Relaxed structures: Fm-3m NaI(100) on F-43m Li2AgSb(110)

3 cells of NaI(100) on 2 of Li2AgSb(110), with [011] along [1-10]; the film is strained by +3.2% and −2.7% in the plane and +0.2% along its normal. The learned potential PET-MAD placed the film on the substrate, for up to three pairs of terminations. DFT then relaxed up to 6 Å on each side of the interface, with the rest of the substrate held and the rest of the film rigid, and the same atoms of each slab alone.

The interface (20 Ag, 18 I, 40 Li, 18 Na and 20 Sb atoms), relaxed in r2SCAN+rVV10:
116
Lattice="4.6549 0 0 0 13.166 0 0 0 53.76" pbc="T T F"
Sb 0.001 4.939 6.638
Sb 0.001 11.522 6.638
Li 2.329 3.525 6.736
Li 2.329 10.108 6.736
Li 0.003 1.508 6.97
Li 0.003 8.091 6.97
Ag 2.329 6.361 7.069
Ag 2.329 12.944 7.069
Sb 2.326 1.697 9.057
Ag 4.654 3.368 9.066
Li 0.003 6.456 9.088
Sb 2.326 8.28 9.057
Ag 4.654 9.951 9.066
Li 0.003 13.039 9.088
Li 2.328 4.828 9.226
Li 2.328 11.411 9.226
Ag 2.327 0 11.426
Li 0 1.646 11.426
Li 2.327 3.292 11.426
Sb 0 4.937 11.426
Ag 2.327 6.583 11.426
Li 0 8.229 11.426
Li 2.327 9.875 11.426
Sb 0 11.52 11.426
Li 0 0 13.754
Sb 2.327 1.646 13.754
Ag 0 3.292 13.754
Li 2.327 4.937 13.754
Li 0 6.583 13.754
Sb 2.327 8.229 13.754
Ag 0 9.875 13.754
Li 2.327 11.52 13.754
Ag 2.327 0 16.081
Li 0 1.646 16.081
Li 2.327 3.292 16.081
Sb 0 4.937 16.081
Ag 2.327 6.583 16.081
Li 0 8.229 16.081
Li 2.327 9.875 16.081
Sb 0 11.52 16.081
Li 0 0 18.408
Sb 2.327 1.646 18.408
Ag 0 3.292 18.408
Li 2.327 4.937 18.408
Li 0 6.583 18.408
Sb 2.327 8.229 18.408
Ag 0 9.875 18.408
Li 2.327 11.52 18.408
Ag 2.327 0 20.736
Li 0 1.646 20.736
Li 2.327 3.292 20.736
Sb 0 4.937 20.736
Ag 2.327 6.583 20.736
Li 0 8.229 20.736
Li 2.327 9.875 20.736
Sb 0 11.52 20.736
Li 0 0 23.063
Sb 2.327 1.646 23.063
Ag 0 3.292 23.063
Li 2.327 4.937 23.063
Li 0 6.583 23.063
Sb 2.327 8.229 23.063
Ag 0 9.875 23.063
Li 2.327 11.52 23.063
Ag 2.316 0.02 25.287
Ag 2.318 6.59 25.325
Li 4.642 1.456 25.434
Li 2.317 3.226 25.394
Sb 4.646 4.973 25.429
Li 2.317 9.727 25.368
Sb 4.645 11.561 25.445
Li 4.644 7.899 25.644
Li 2.32 11.559 27.386
Ag 4.648 3.111 27.474
Li 2.32 5.03 27.547
Ag 4.648 9.761 27.504
Sb 2.321 1.605 27.696
Sb 2.32 8.207 27.784
Li 4.648 0.344 28.375
Li 4.648 7.361 28.977
I 4.649 4.715 30.641
Na 2.323 2.274 30.765
Na 2.322 10.983 31.137
Na 2.321 6.804 31.211
I 4.65 13.157 31.156
I 4.649 8.897 31.396
I 2.322 2.342 34.141
Na 4.65 0.116 34.327
Na 4.65 4.491 34.253
I 2.322 6.647 34.348
I 2.323 11.096 34.373
Na 4.65 8.892 34.451
I 4.651 0.104 37.521
Na 2.323 2.298 37.521
I 4.651 4.492 37.521
Na 2.323 6.687 37.521
I 4.651 8.881 37.521
Na 2.323 11.075 37.521
Na 4.651 0.104 40.717
I 2.323 2.298 40.717
Na 4.651 4.492 40.717
I 2.323 6.687 40.717
Na 4.651 8.881 40.717
I 2.323 11.075 40.717
I 4.653 0.104 43.873
Na 2.336 2.303 43.94
I 4.653 4.493 43.873
Na 2.336 6.691 43.94
I 4.653 8.881 43.873
Na 2.336 11.08 43.94
Na 0.003 0.105 46.972
Na 0.003 4.493 46.972
Na 0.003 8.882 46.972
I 2.329 2.297 47.148
I 2.329 6.686 47.148
I 2.329 11.075 47.148

The strained slab of Fm-3m NaI(100) alone (18 I and 18 Na atoms), relaxed in r2SCAN+rVV10:
36
Lattice="4.6549 0 0 0 13.166 0 0 0 30.24" pbc="T T F"
I 0.002 0.071 7.1
I 0.004 4.463 7.096
I 0.005 8.851 7.103
Na 2.333 2.271 7.265
Na 2.333 6.668 7.276
Na 2.335 11.048 7.268
Na 0.002 0.071 10.296
Na 0.003 4.458 10.29
Na 0.003 8.85 10.308
I 2.328 2.267 10.362
I 2.329 6.654 10.366
I 2.329 11.043 10.366
I 4.654 0.074 13.517
Na 2.326 2.268 13.517
I 4.654 4.462 13.517
Na 2.326 6.657 13.517
I 4.654 8.851 13.517
Na 2.326 11.045 13.517
Na 4.654 0.074 16.713
I 2.326 2.268 16.713
Na 4.654 4.462 16.713
I 2.326 6.657 16.713
Na 4.654 8.851 16.713
I 2.326 11.045 16.713
I 0.002 0.074 19.869
Na 2.339 2.272 19.936
I 0.002 4.463 19.869
Na 2.339 6.661 19.936
I 0.002 8.851 19.869
Na 2.339 11.05 19.936
Na 0.006 0.074 22.968
Na 0.006 4.463 22.968
Na 0.006 8.852 22.968
I 2.332 2.267 23.144
I 2.332 6.656 23.144
I 2.332 11.045 23.144
